Relaxed structures from a DFT study of the 180° domain wall on (10-10) in wurtzite Al0.667Mg0.167Zr0.167N

They can include metastable forms and reference structures, such as a clean host or a free molecule. Learned potentials proposed many of the starting structures, and made any amorphous part.

The alloy with the wall at one place (Al72Mg18N108Zr18), relaxed in r2SCAN+rVV10:
216
Lattice="10.0048 0 0.0034 0 9.7554 -0.0133 0.0081 1.5928 25.3611" pbc="T T T"
N 7.823 8.677 0.849
N 2.824 2.225 0.854
Al 4.726 2.282 0.942
N 7.676 5.567 0.874
Al 4.738 5.672 0.924
Al 4.621 8.761 0.944
Al 9.796 8.767 0.945
Al 9.739 2.334 1.009
N 2.783 5.605 0.994
Mg 9.796 5.606 0.989
N 7.765 2.436 1.142
N 2.777 8.9 1.056
Al 2.189 0.672 1.799
N 5.228 0.689 1.837
Al 7.129 4.104 1.846
Al 7.201 7.133 1.805
N 5.324 7.21 1.756
Zr 7.259 0.557 1.872
N 0.197 0.703 1.852
N 5.182 3.974 1.853
N 0.285 3.828 1.967
Zr 2.339 3.911 1.96
N 0.158 7.309 1.976
Mg 2.18 7.263 1.996
N 2.752 0.828 3.608
N 7.778 4.173 3.643
Al 4.646 0.72 3.662
Al 9.765 0.651 3.743
Al 9.681 4.043 3.736
Mg 4.783 7.166 3.74
N 7.684 7.226 3.713
Al 9.643 7.231 3.731
N 7.86 0.503 3.817
Al 4.732 4.027 3.784
N 2.86 4.065 3.944
N 2.75 7.087 3.948
N 5.311 2.338 4.475
Zr 7.406 2.356 4.613
N 5.206 8.988 4.606
Mg 2.049 2.385 4.723
N 9.943 2.362 4.664
N 0.246 5.58 4.679
Al 7.184 5.68 4.667
N 0.213 8.835 4.673
Zr 2.343 8.845 4.739
Al 7.076 8.755 4.717
N 5.343 5.437 4.846
Al 2.176 5.587 4.804
Zr 4.605 2.383 6.526
N 7.838 5.738 6.472
Al 9.738 5.679 6.516
N 7.717 8.732 6.482
Al 9.616 8.783 6.49
N 7.791 2.387 6.609
Al 9.739 2.358 6.569
Al 4.619 5.641 6.593
Mg 4.764 8.827 6.624
N 2.522 2.363 6.747
N 2.699 5.574 6.657
N 2.685 8.859 6.774
N 0.284 7.24 7.347
N 0.163 0.687 7.351
N 5.187 0.842 7.485
Zr 7.271 4.09 7.544
Al 7.135 7.264 7.463
Mg 7.191 0.638 7.573
Al 2.116 0.694 7.566
N 0.13 4.014 7.551
Al 2.082 4.022 7.583
N 5.187 4.098 7.638
N 5.264 7.069 7.582
Al 2.149 7.221 7.55
Mg 9.763 7.201 9.329
N 7.69 7.305 9.28
N 2.418 0.736 9.432
Mg 4.592 0.689 9.39
Zr 9.797 0.695 9.437
N 2.659 4.015 9.416
Al 4.568 4.045 9.443
N 2.674 7.182 9.399
Al 4.621 7.226 9.37
N 7.834 3.938 9.521
Al 9.75 4.026 9.481
N 7.719 0.73 9.62
N 5.246 8.727 10.242
Al 2.128 2.396 10.313
Al 7.144 2.356 10.338
N 5.274 2.503 10.252
Al 7.079 8.821 10.288
N 0.228 2.475 10.41
N 0.202 5.54 10.441
Al 2.115 5.623 10.377
N 5.136 5.603 10.409
Zr 7.229 5.707 10.439
Al 2.17 8.797 10.359
N 0.269 8.799 10.461
N 2.672 2.437 12.096
N 7.755 8.61 12.115
N 2.64 8.748 12.12
Zr 4.708 2.36 12.218
Al 9.649 2.432 12.226
N 7.686 2.526 12.156
N 2.695 5.599 12.243
Al 9.698 8.744 12.224
Mg 4.657 8.759 12.188
Al 4.588 5.648 12.295
Al 9.735 5.583 12.292
N 7.823 5.617 12.437
N 0.232 3.963 13.04
Al 2.104 3.951 13.042
Al 2.143 7.271 13.036
N 0.218 7.202 13.149
Mg 2.138 10.432 13.075
Al 7.184 4.027 13.161
N 5.255 4.096 13.179
N 5.276 7.102 13.204
Al 7.146 7.195 13.184
Zr 7.469 10.414 13.156
N 5.301 10.45 13.228
N 9.856 10.477 13.167
N 2.449 3.77 14.903
N 2.294 7.392 14.94
Mg 0.29 3.772 15.049
N 7.254 3.914 15.012
Al 0.366 7.323 15.032
Al 5.308 7.272 15.043
Al 5.305 3.893 15.065
N 7.273 7.314 15.106
Al 5.343 10.414 15.114
Al 0.343 10.464 15.135
N 2.242 10.454 15.1
N 7.233 10.338 15.152
Zr 2.618 5.554 15.84
N 4.825 5.591 15.844
N 0.038 5.665 15.911
Al 2.829 8.919 15.945
Al 2.826 2.23 15.966
N 4.795 2.276 15.989
Zr 7.958 5.55 15.96
N 4.75 8.825 15.994
N 9.768 8.832 15.978
Al 7.896 8.877 16.005
N 9.841 2.174 16.116
Mg 7.845 2.251 16.095
N 2.262 8.918 17.727
Al 5.369 2.171 17.841
N 2.287 2.257 17.835
Al 0.39 8.875 17.827
Al 5.32 8.91 17.827
N 7.237 8.986 17.78
Al 0.368 2.222 17.876
N 2.64 5.447 17.884
Zr 5.061 5.538 17.889
N 7.216 2.27 18.031
N 7.285 5.377 17.967
Mg 0.441 5.52 17.99
N 4.707 3.686 18.724
N 9.797 7.314 18.744
Al 2.826 10.399 18.747
Al 7.942 3.749 18.843
Al 2.79 3.782 18.776
N 5.011 7.345 18.84
Zr 7.782 7.281 18.798
N 4.759 10.41 18.808
N 9.767 10.407 18.809
Al 7.879 10.479 18.821
N 9.817 3.762 18.891
Mg 2.788 7.312 18.852
N 2.241 10.248 20.512
N 2.382 3.94 20.588
Al 0.373 10.358 20.636
N 7.28 10.375 20.644
Zr 5.193 3.742 20.714
N 7.315 3.727 20.682
Al 0.455 3.798 20.676
Mg 0.443 7.23 20.74
Al 5.23 7.277 20.734
Al 5.362 10.334 20.671
N 2.473 7.155 20.828
N 7.205 7.325 20.776
Al 2.854 5.516 21.531
N 4.839 5.597 21.495
Al 2.874 8.818 21.546
Mg 2.727 2.139 21.623
Al 7.949 2.133 21.574
N 9.852 2.227 21.615
N 9.87 5.35 21.643
Zr 7.85 5.535 21.585
N 9.706 8.921 21.638
N 4.833 2.052 21.725
N 4.807 8.831 21.662
Al 7.872 8.877 21.654
N 2.2 8.893 23.285
N 7.326 2.1 23.393
N 2.351 5.344 23.397
Al 0.34 8.855 23.376
Al 5.369 2.087 23.52
Al 0.393 2.256 23.499
N 2.204 2.379 23.524
Al 0.404 5.427 23.462
Mg 5.247 5.602 23.508
N 7.337 5.672 23.534
N 7.326 8.749 23.471
Al 5.397 8.823 23.519
N 9.951 7.136 24.227
Al 2.952 3.787 24.315
Zr 2.667 7.22 24.302
Al 7.914 10.3 24.332
N 5.015 3.75 24.423
Zr 7.619 3.88 24.426
N 9.753 3.889 24.443
Al 7.983 7.229 24.392
N 4.741 7.306 24.404
N 9.827 10.399 24.385
Mg 2.784 10.465 24.403
N 4.936 10.353 24.457

The alloy with the wall at one place (Al72Mg18N108Zr18), relaxed in r2SCAN+rVV10:
216
Lattice="10.0048 0 -0.0024 0 9.7554 -0.0114 -0.0068 1.598 25.3724" pbc="T T T"
N 7.684 8.767 0.806
N 2.694 2.51 0.924
N 7.755 2.535 0.929
N 2.608 8.733 0.931
Mg 9.812 8.715 0.941
Al 4.624 2.462 0.953
Al 9.702 2.469 0.954
N 7.841 5.508 0.992
Al 4.643 5.624 1.029
Al 9.737 5.604 0.998
Al 4.575 8.787 1.016
N 2.773 5.609 1.061
N 5.096 0.749 1.79
Zr 7.302 0.678 1.754
N 0.046 0.831 1.813
Zr 2.096 0.767 1.858
N 0.278 4.008 1.857
N 5.242 3.987 1.927
Al 2.175 4.07 1.901
Al 7.135 4.057 1.863
N 5.097 7.24 1.932
Mg 7.175 7.173 1.944
N 0.282 7.062 2.018
Al 2.157 7.121 1.963
N 7.763 4.197 3.627
N 2.74 4.046 3.686
Al 9.709 4.082 3.687
Al 4.607 7.106 3.744
N 7.45 0.538 3.845
N 2.674 0.583 3.833
Mg 9.699 0.595 3.831
Al 4.615 4.036 3.774
Al 9.678 7.122 3.816
N 2.723 7.189 3.807
Zr 4.774 0.718 3.854
N 7.799 7.159 3.884
N 9.838 2.461 4.606
Mg 2.027 2.414 4.736
Zr 7.559 2.465 4.694
N 0.26 5.552 4.734
Al 2.169 5.552 4.694
N 5.248 5.583 4.7
Al 7.153 5.637 4.702
N 5.278 8.625 4.696
Al 7.197 8.637 4.729
Al 2.08 8.723 4.725
N 5.216 2.501 4.791
N 0.219 8.65 4.789
N 2.807 5.444 6.448
N 7.728 5.488 6.529
N 2.662 8.88 6.501
Al 4.552 2.407 6.637
Al 4.658 5.472 6.56
Al 9.669 5.544 6.571
N 7.677 8.629 6.565
Al 9.681 8.66 6.585
N 2.629 2.291 6.727
Mg 9.864 2.408 6.667
N 7.756 2.489 6.697
Zr 4.67 8.71 6.669
N 5.272 0.79 7.411
N 0.087 0.507 7.526
Al 2.044 0.629 7.468
Zr 7.353 0.715 7.497
N 5.254 3.933 7.513
Al 2.162 4.01 7.477
Al 7.135 4.011 7.548
Al 7.229 7.014 7.499
N 0.061 7.122 7.536
Mg 2.118 7.084 7.506
N 0.294 4.134 7.604
N 5.311 6.977 7.613
N 2.861 4.007 9.213
N 7.754 7.013 9.336
N 2.574 10.262 9.278
Mg 4.673 0.651 9.442
Al 9.762 0.683 9.372
N 7.719 3.939 9.351
Al 4.706 3.969 9.356
Al 9.649 4.019 9.356
Al 9.684 7.042 9.368
N 2.82 7.292 9.381
N 7.808 0.829 9.495
Al 4.64 7.115 9.455
N 0.175 2.347 10.102
Zr 2.242 2.342 10.181
Al 7.138 5.464 10.246
Al 2.096 8.711 10.214
N 5.248 2.412 10.33
Al 7.17 2.419 10.318
N 5.227 5.535 10.273
Mg 2.251 5.609 10.293
N 0.023 8.76 10.331
N 0.1 5.537 10.378
N 5.34 8.673 10.371
Zr 7.402 8.769 10.359
N 7.197 5.376 12.126
N 2.211 8.7 12.119
N 2.219 2.293 12.199
N 7.384 2.3 12.22
Mg 0.106 2.352 12.206
Al 5.373 2.364 12.22
Al 5.216 5.438 12.173
Al 0.416 5.516 12.249
N 2.261 5.623 12.311
Al 0.3 8.766 12.258
Al 5.3 8.803 12.267
N 7.247 8.901 12.44
N 4.845 3.884 13.054
Zr 7.755 7.02 13.145
Al 2.834 7.143 13.065
N 4.823 7.156 13.085
N 4.834 10.459 13.112
Mg 2.824 3.94 13.2
Al 7.847 3.901 13.167
N 9.719 4.072 13.228
N 9.789 7.179 13.162
Zr 2.712 10.429 13.174
Al 7.9 10.529 13.183
N 9.781 10.295 13.252
N 2.21 7.273 14.858
Al 0.273 3.913 15.02
Mg 5.326 3.914 15.012
N 7.413 3.959 15.004
Al 5.244 7.119 14.958
Al 0.361 7.213 15.001
Al 5.327 10.531 14.988
N 7.244 10.635 14.974
N 7.201 6.997 15.104
Al 0.305 10.491 15.082
N 2.159 10.578 15.146
N 2.156 3.794 15.172
N 4.972 8.819 15.734
Al 7.833 2.431 15.939
N 9.881 5.608 15.948
N 4.666 5.655 15.873
Zr 7.704 8.83 15.916
Mg 2.777 8.861 15.932
N 9.718 2.295 16.001
Al 7.911 5.451 16.006
Zr 2.676 5.579 15.994
N 9.83 8.835 16.015
N 4.697 2.168 16.064
Al 2.814 2.301 16.076
N 7.369 5.487 17.738
Al 0.367 2.391 17.812
Al 5.249 2.393 17.849
N 7.19 2.427 17.765
Mg 5.333 5.51 17.814
Zr 4.997 8.852 17.844
N 2.245 2.345 17.915
Al 0.264 5.551 17.851
Al 0.492 8.83 17.854
N 7.142 8.871 17.858
N 2.426 8.865 18.011
N 2.188 5.557 18.067
N 9.875 7.243 18.641
N 9.716 3.924 18.653
Al 7.838 4.021 18.695
N 4.704 3.848 18.83
Mg 7.771 7.127 18.782
N 4.67 7.171 18.788
Zr 7.81 10.527 18.796
N 9.897 10.459 18.806
Al 2.84 3.927 18.887
Al 2.804 7.151 18.922
Al 2.778 10.568 18.887
N 4.732 10.64 18.924
N 7.206 4.068 20.529
Mg 0.352 3.909 20.628
Al 5.221 4.008 20.625
N 2.388 3.902 20.709
Zr 0.155 7.196 20.686
Mg 5.362 7.171 20.694
N 7.151 10.41 20.744
Al 0.393 10.534 20.736
N 2.277 10.534 20.722
Al 5.216 10.525 20.729
N 2.268 7.213 20.755
N 7.513 7.246 20.83
N 4.666 8.947 21.507
Al 2.871 5.512 21.625
N 4.713 5.494 21.558
Al 7.809 5.566 21.587
Al 2.799 8.874 21.565
Al 7.848 8.871 21.633
N 9.706 2.249 21.678
Al 2.883 2.379 21.665
N 4.872 2.35 21.728
Zr 7.673 2.427 21.709
N 9.695 5.505 21.712
N 9.761 9.006 21.657
N 2.218 5.447 23.403
N 7.346 5.375 23.392
N 2.335 8.949 23.403
N 7.244 9.03 23.394
Al 0.354 2.332 23.503
N 2.249 2.35 23.501
Al 0.337 5.497 23.48
Mg 5.24 5.487 23.473
Al 0.397 8.909 23.473
Zr 5.12 8.899 23.509
Al 5.273 2.385 23.645
N 7.193 2.345 23.743
N 9.82 10.471 24.272
N 9.782 3.922 24.413
Al 2.815 3.974 24.354
Al 7.871 3.961 24.429
Zr 7.59 7.158 24.385
N 9.941 7.237 24.387
Al 2.709 10.5 24.387
Al 7.939 10.474 24.375
N 4.691 3.874 24.505
Mg 2.365 7.17 24.463
N 4.638 10.6 24.528
N 5.264 7.215 24.62

The alloy with the wall at one place (Al72Mg18N108Zr18), relaxed in r2SCAN+rVV10:
216
Lattice="10.0048 0 0 0 9.7554 0 -0.013 1.5684 25.3742" pbc="T T T"
N 7.681 8.766 0.806
N 2.69 2.508 0.924
N 7.753 2.534 0.929
N 2.605 8.733 0.933
Mg 9.809 8.715 0.943
Al 4.621 2.461 0.953
Al 9.699 2.468 0.957
N 7.838 5.507 0.991
Al 4.638 5.622 1.027
Al 9.734 5.603 1.001
Al 4.572 8.786 1.018
N 2.768 5.607 1.062
N 5.091 0.748 1.791
Zr 7.297 0.677 1.752
N 0.045 0.829 1.813
Zr 2.093 0.766 1.86
N 0.273 4.007 1.859
N 5.237 3.986 1.926
Al 2.168 4.068 1.9
Al 7.131 4.056 1.862
N 5.091 7.237 1.93
Mg 7.169 7.172 1.941
N 0.279 7.063 2.017
Al 2.153 7.121 1.964
N 7.756 4.195 3.627
N 2.732 4.042 3.685
Al 9.702 4.079 3.693
Al 4.6 7.103 3.743
N 7.45 0.538 3.841
N 2.67 0.583 3.839
Mg 9.694 0.592 3.834
Al 4.608 4.036 3.772
Al 9.674 7.121 3.817
N 2.716 7.186 3.812
Zr 4.771 0.725 3.855
N 7.794 7.158 3.88
N 9.838 2.454 4.604
Mg 2.025 2.412 4.74
Zr 7.541 2.463 4.693
Al 2.156 5.545 4.69
N 0.249 5.556 4.733
N 5.235 5.581 4.7
Al 7.137 5.637 4.695
N 5.274 8.627 4.675
Al 7.19 8.638 4.719
Al 2.082 8.723 4.729
N 5.217 2.51 4.79
N 0.22 8.647 4.799
N 2.796 5.421 6.446
N 7.704 5.49 6.521
N 2.681 8.884 6.51
Al 4.643 5.458 6.567
Al 9.631 5.551 6.573
N 7.66 8.62 6.553
Al 9.662 8.641 6.594
N 2.653 2.284 6.741
Al 4.573 2.405 6.653
Mg 9.832 2.399 6.658
N 7.749 2.5 6.693
Zr 4.704 8.73 6.659
Al 2.046 0.628 7.442
N 5.319 0.796 7.371
Al 2.118 3.993 7.441
Mg 2.127 7.08 7.448
N 0.042 0.502 7.538
Zr 7.456 0.711 7.512
N 5.23 3.934 7.536
Al 7.149 4.014 7.534
N 0.236 4.12 7.53
Al 7.253 7.016 7.489
N 5.275 6.973 7.57
N 9.992 7.114 7.563
N 2.223 4.005 9.306
N 2.255 10.265 9.335
Al 0.306 0.621 9.429
N 7.308 3.923 9.418
Al 0.32 4.007 9.381
N 7.276 7.027 9.395
Al 0.37 7.128 9.435
N 2.208 7.255 9.428
Mg 5.217 0.701 9.453
N 7.345 0.799 9.531
Al 5.358 3.961 9.464
Al 5.307 7.037 9.476
N 9.826 2.311 10.151
Zr 2.748 2.343 10.254
Al 7.944 2.4 10.33
N 4.868 5.506 10.35
Al 7.876 5.458 10.305
Al 2.852 8.694 10.27
N 4.818 2.419 10.391
Mg 2.816 5.612 10.364
N 9.762 5.553 10.395
N 4.829 8.658 10.379
Zr 7.728 8.774 10.376
N 9.787 8.79 10.413
N 7.24 5.401 12.102
N 2.284 8.72 12.129
N 2.206 2.312 12.197
N 7.412 2.308 12.186
Mg 0.18 2.354 12.217
Al 5.436 2.369 12.185
Al 5.285 5.434 12.158
Al 0.409 5.525 12.24
Al 0.374 8.773 12.244
Al 5.253 8.799 12.234
N 2.231 5.636 12.301
N 7.182 8.919 12.376
N 4.902 3.883 13.053
Al 2.85 7.135 13.083
N 4.848 7.143 13.101
Zr 7.741 7.059 13.141
N 4.848 10.475 13.11
Al 7.855 3.908 13.173
Mg 2.856 3.96 13.196
N 9.726 4.077 13.227
N 9.786 7.2 13.154
Zr 2.736 10.46 13.198
Al 7.905 10.525 13.166
N 9.793 10.284 13.255
N 2.213 7.268 14.864
Al 0.284 3.915 15.014
Mg 5.34 3.914 15.016
N 7.424 3.96 15.007
Al 5.253 7.119 14.964
Al 0.361 7.213 14.995
Al 5.34 10.532 14.982
N 7.258 10.63 14.962
N 7.214 7.003 15.105
Al 0.307 10.487 15.083
N 2.171 3.794 15.165
N 2.162 10.577 15.159
N 4.979 8.822 15.738
Al 7.844 2.429 15.936
N 9.89 5.607 15.949
N 4.673 5.655 15.88
Zr 7.712 8.833 15.926
Mg 2.783 8.858 15.935
N 9.728 2.296 16.002
Al 7.923 5.453 16.005
Zr 2.683 5.576 16.001
N 9.836 8.833 16.021
N 4.707 2.167 16.065
Al 2.823 2.303 16.081
N 7.376 5.489 17.737
Al 0.373 2.392 17.811
Al 5.255 2.393 17.85
N 7.197 2.426 17.762
Mg 5.339 5.511 17.818
Zr 5.001 8.854 17.847
N 2.25 2.348 17.917
Al 0.268 5.551 17.851
Al 0.497 8.829 17.857
N 7.146 8.873 17.866
N 2.431 8.865 18.014
N 2.192 5.557 18.071
N 9.878 7.243 18.645
N 9.72 3.924 18.655
Al 7.843 4.021 18.693
N 4.709 3.847 18.831
Mg 7.774 7.127 18.785
N 4.674 7.171 18.79
Zr 7.815 10.53 18.8
N 9.902 10.46 18.809
Al 2.845 3.927 18.89
Al 2.809 7.151 18.925
Al 2.781 10.568 18.889
N 4.735 10.642 18.927
N 7.208 4.067 20.528
Mg 0.354 3.909 20.627
Al 5.224 4.007 20.626
N 2.39 3.902 20.711
Zr 0.157 7.195 20.688
Mg 5.364 7.171 20.696
N 7.153 10.412 20.747
Al 0.396 10.534 20.737
N 2.279 10.534 20.724
Al 5.218 10.526 20.731
N 2.27 7.213 20.757
N 7.514 7.246 20.831
N 4.667 8.947 21.508
Al 2.873 5.512 21.626
N 4.714 5.494 21.558
Al 7.81 5.565 21.587
Al 2.801 8.874 21.566
Al 7.849 8.871 21.634
N 9.707 2.249 21.68
Al 2.884 2.379 21.666
N 4.873 2.35 21.73
Zr 7.674 2.429 21.711
N 9.696 5.504 21.715
N 9.762 9.006 21.66
N 2.217 5.446 23.404
N 7.346 5.373 23.391
N 2.335 8.949 23.404
N 7.244 9.028 23.395
Al 0.354 2.331 23.503
N 2.248 2.349 23.501
Al 0.336 5.496 23.481
Mg 5.239 5.485 23.474
Al 0.397 8.909 23.473
Zr 5.12 8.899 23.511
Al 5.272 2.384 23.646
N 7.192 2.344 23.744
N 9.819 10.47 24.275
N 9.782 3.921 24.416
Al 2.813 3.973 24.354
Al 7.87 3.96 24.429
Zr 7.59 7.156 24.383
N 9.939 7.236 24.39
Al 2.707 10.499 24.388
Al 7.938 10.473 24.375
N 4.689 3.873 24.505
Mg 2.362 7.169 24.463
N 4.636 10.599 24.53
N 5.262 7.213 24.619

The alloy with the wall at one place (Al72Mg18N108Zr18), relaxed in r2SCAN+rVV10:
216
Lattice="10.0048 0 0 0 9.7554 0 -0.013 1.5684 25.3742" pbc="T T T"
N 7.694 8.767 0.811
N 2.705 2.511 0.929
N 7.765 2.536 0.934
N 2.619 8.733 0.936
Mg 9.822 8.715 0.948
Al 4.635 2.463 0.959
Al 9.712 2.47 0.96
N 7.851 5.51 0.997
Al 4.654 5.626 1.034
Al 9.748 5.605 1.006
Al 4.585 8.788 1.021
N 2.784 5.611 1.066
N 5.106 0.749 1.795
Zr 7.312 0.678 1.758
N 0.057 0.831 1.816
Zr 2.107 0.767 1.862
N 0.289 4.009 1.861
N 5.253 3.988 1.931
Al 2.185 4.072 1.906
Al 7.146 4.059 1.868
N 5.108 7.241 1.937
N 0.292 7.063 2.024
Al 2.168 7.123 1.968
Mg 7.186 7.174 1.95
N 7.774 4.2 3.631
N 2.751 4.049 3.689
Al 9.72 4.083 3.694
Al 4.617 7.107 3.747
N 7.459 0.538 3.849
N 2.687 0.585 3.837
Mg 9.708 0.595 3.836
Al 4.626 4.038 3.777
Al 9.69 7.123 3.826
N 2.733 7.191 3.813
Zr 4.786 0.719 3.86
N 7.811 7.161 3.89
N 9.851 2.46 4.607
Mg 2.04 2.416 4.738
Zr 7.566 2.467 4.696
N 0.271 5.553 4.741
Al 2.18 5.553 4.698
N 5.261 5.586 4.703
Al 7.166 5.639 4.709
N 5.288 8.624 4.7
Al 7.208 8.638 4.735
Al 2.092 8.726 4.732
N 5.228 2.505 4.792
N 0.232 8.654 4.795
N 2.818 5.445 6.45
N 7.742 5.489 6.537
N 2.675 8.887 6.508
Al 4.565 2.41 6.638
Al 4.67 5.474 6.558
Al 9.68 5.541 6.581
N 7.689 8.629 6.569
Al 9.691 8.664 6.593
N 2.642 2.293 6.729
Mg 9.874 2.406 6.662
N 7.767 2.496 6.695
Zr 4.683 8.708 6.673
N 5.29 0.789 7.4
N 0.091 0.514 7.541
Al 2.051 0.636 7.476
Zr 7.378 0.719 7.498
N 5.264 3.941 7.514
Al 2.174 4.011 7.48
Al 7.253 7.015 7.512
N 0.069 7.125 7.539
Mg 2.124 7.086 7.504
Al 7.147 4.013 7.556
N 0.305 4.121 7.607
N 5.329 6.972 7.623
N 2.87 4.016 9.219
N 2.578 10.286 9.296
Mg 4.66 0.67 9.407
Al 9.785 0.678 9.401
N 7.72 3.931 9.358
Al 4.725 3.991 9.355
Al 9.656 3.998 9.355
N 7.779 7.03 9.354
Al 4.639 7.084 9.445
Al 9.714 7.069 9.377
N 2.82 7.28 9.372
N 7.81 0.821 9.499
N 0.199 2.342 10.172
Zr 2.255 2.365 10.2
Al 2.143 8.714 10.242
N 5.225 2.417 10.299
Al 7.122 2.418 10.349
N 0.151 5.53 10.343
N 5.273 5.541 10.336
Al 7.164 5.462 10.281
Mg 2.22 5.613 10.328
Zr 7.307 8.777 10.348
N 5.288 8.677 10.38
N 0.133 8.769 10.356
Al 4.773 2.407 12.13
N 7.784 5.367 12.069
N 2.743 8.673 12.092
N 2.877 2.349 12.155
N 7.578 2.297 12.163
Mg 9.647 2.325 12.226
Al 9.726 5.427 12.155
Al 4.657 5.527 12.185
Al 4.661 8.71 12.17
Al 9.747 8.853 12.243
N 2.826 5.666 12.268
N 7.815 8.974 12.356
N 5.276 3.956 13.003
Al 2.111 7.132 13.015
Al 7.171 3.873 13.094
Zr 7.447 7.06 13.115
N 0.007 7.162 13.085
N 5.329 7.173 13.066
N 5.087 10.419 13.071
Al 7.062 10.559 13.076
N 0.171 4.007 13.203
Mg 2.245 3.993 13.168
N 0.302 10.33 13.212
Zr 2.393 10.435 13.175
N 2.139 7.266 14.874
Al 0.274 3.906 15.034
Mg 5.269 3.928 15.047
N 7.422 3.971 14.974
Al 5.285 7.142 14.973
Al 0.287 7.196 15.017
Al 5.244 10.521 15.021
N 7.187 10.645 14.96
N 7.291 7.035 15.146
Al 0.368 10.5 15.115
N 2.194 3.801 15.234
N 2.25 10.579 15.215
N 4.942 8.811 15.75
Al 7.833 2.432 15.896
N 4.686 5.69 15.873
Mg 2.788 8.824 15.938
Zr 7.723 8.884 15.915
N 9.725 2.284 16.005
Al 7.921 5.445 16.002
Zr 2.689 5.598 15.994
N 9.871 5.588 15.962
N 9.837 8.859 16.009
N 4.711 2.19 16.089
Al 2.844 2.315 16.124
N 7.372 5.479 17.738
Al 0.373 2.389 17.823
N 7.21 2.424 17.752
Mg 5.342 5.514 17.822
N 2.249 2.346 17.944
Al 5.274 2.397 17.866
Al 0.273 5.545 17.854
Al 0.502 8.832 17.86
Zr 5.008 8.849 17.859
N 7.15 8.88 17.861
N 2.433 8.858 18.022
N 2.2 5.559 18.069
N 9.883 7.243 18.637
N 9.725 3.923 18.662
Al 7.847 4.018 18.693
N 4.714 3.85 18.838
Mg 7.779 7.126 18.772
N 4.678 7.17 18.801
Zr 7.819 10.532 18.803
N 9.906 10.457 18.814
Al 2.848 3.929 18.897
Al 2.811 7.149 18.932
Al 2.786 10.564 18.898
N 4.742 10.641 18.932
N 7.215 4.065 20.532
Mg 0.362 3.909 20.634
Al 5.231 4.009 20.633
N 2.398 3.904 20.719
Zr 0.159 7.195 20.685
Mg 5.375 7.17 20.703
Al 0.403 10.532 20.743
N 2.287 10.532 20.732
Al 5.225 10.525 20.738
N 2.273 7.211 20.763
N 7.526 7.245 20.827
N 7.159 10.411 20.752
N 4.676 8.945 21.513
Al 2.881 5.513 21.633
N 4.723 5.495 21.565
Al 7.819 5.565 21.589
Al 2.808 8.871 21.573
Al 7.857 8.87 21.636
N 9.716 2.248 21.685
Al 2.892 2.38 21.672
N 4.881 2.351 21.735
Zr 7.683 2.427 21.716
N 9.705 5.506 21.718
N 9.771 9.004 21.664
N 2.227 5.447 23.411
N 7.357 5.375 23.394
N 2.345 8.948 23.41
N 7.254 9.028 23.398
Al 0.364 2.331 23.509
N 2.259 2.35 23.508
Al 0.346 5.498 23.485
Mg 5.251 5.487 23.48
Al 0.407 8.908 23.477
Zr 5.13 8.898 23.515
N 7.203 2.345 23.749
Al 5.283 2.385 23.651
N 9.83 10.47 24.279
N 9.792 3.923 24.42
Al 2.825 3.974 24.36
Al 7.881 3.961 24.433
Zr 7.601 7.157 24.389
N 9.95 7.237 24.394
Al 2.718 10.499 24.393
Al 7.949 10.473 24.379
N 4.702 3.874 24.51
Mg 2.373 7.17 24.47
N 4.648 10.599 24.533
N 5.276 7.214 24.625
